Tetragonal K2SnCl4I2 from first principles

K2SnCl4I2 was modelled from Rb2SnCl4I2 (I4/mmm; itself a constructed crystal) by replacing Rb by K.

How was it computed?
Structure relaxed by r2SCAN in the program VASP. Also run on that structure: G0W0@r2SCAN (VASP).

Computing times, on virtual CPUs of a shared AMD EPYC server
Method | k-points | One run
r2SCAN (VASP) | 4×4×4 | 4.8 min on 1 CPU
HSE06 (VASP) | 3×3×3 | 2.3 min on 16 CPUs
G0W0@r2SCAN (VASP) | 3×3×3 | 13 min on 16 CPUs
evGW0@r2SCAN (VASP) | 2×2×2 | 11 min on 16 CPUs
One run is the wall time to compute the 9-atom cell from scratch, at fixed geometry with those k-points, plus any analysis of its bands, orbitals and charges, which differs between methods.

A machine-learned potential finds that this structure, once disturbed, distorts and gains at least 24 meV per atom. The G0W0@r2SCAN gap is rough, as its basis and k-mesh aren't fully converged. Spin-orbit coupling is left out of the properties listed below, though the crystal holds I. The formation energy's elemental references include the I2 molecule. Optical values are for the mean permittivity over polarisations, from direct transitions, broadened by 0.1 eV or more, and lack excitons, local fields and phonons. They have a k-mesh of their own (6×6×6), which can leave them a few per cent off. For G0W0@r2SCAN they come from the transitions of r2SCAN, all moved by the difference between the direct gaps, which can jump by a few tenths of an eV where that gap changes its k-point or its bands. The onset of absorption is not the band gap. In tests on known crystals, it was typically 23% too low in PBEsol and 8% too low in r2SCAN.

Where are the atoms?
The crystal is tetragonal (I4/mmm). Its primitive cell in POSCAR format:
K2SnCl4I2
1.0
-3.7101 3.7101 5.4638
3.7101 -3.7101 5.4638
3.7101 3.7101 -5.4638
Cl K Sn I
4 2 1 2
Direct
0.2344 0.2344 0.4688
0.7656 0.7656 0.5312
0.2344 0.7656 0
0.7656 0.2344 0
0.75 0.25 0.5
0.25 0.75 0.5
0 0 0
0.2592 0.2592 0
0.7408 0.7408 0

What does the calculation predict?
Band gap (eV): r2SCAN gives 1.79, G0W0@r2SCAN gives 3.75
Formation energy (eV/atom): r2SCAN gives −1.482
Volume per atom (Å³): r2SCAN gives 33.43
Onset of strong absorption (10 per μm), in eV: r2SCAN gives 5.49, G0W0@r2SCAN gives 4.95

In r2SCAN the gap is direct; the valence edge is mainly I p and Cl p; the conduction edge is mainly Sn s and Cl p. The self-consistent evGW0@r2SCAN in the program VASP gives a band gap of 4.03 eV. PBEsol+D3(BJ) in the program GPAW disagrees on the volume per atom, giving 29.91 Å³.

What is known of its stability?
At 0 K, PBEsol in the program VASP finds it unstable, with imaginary vibration at the zone centre (down to 51i cm⁻¹).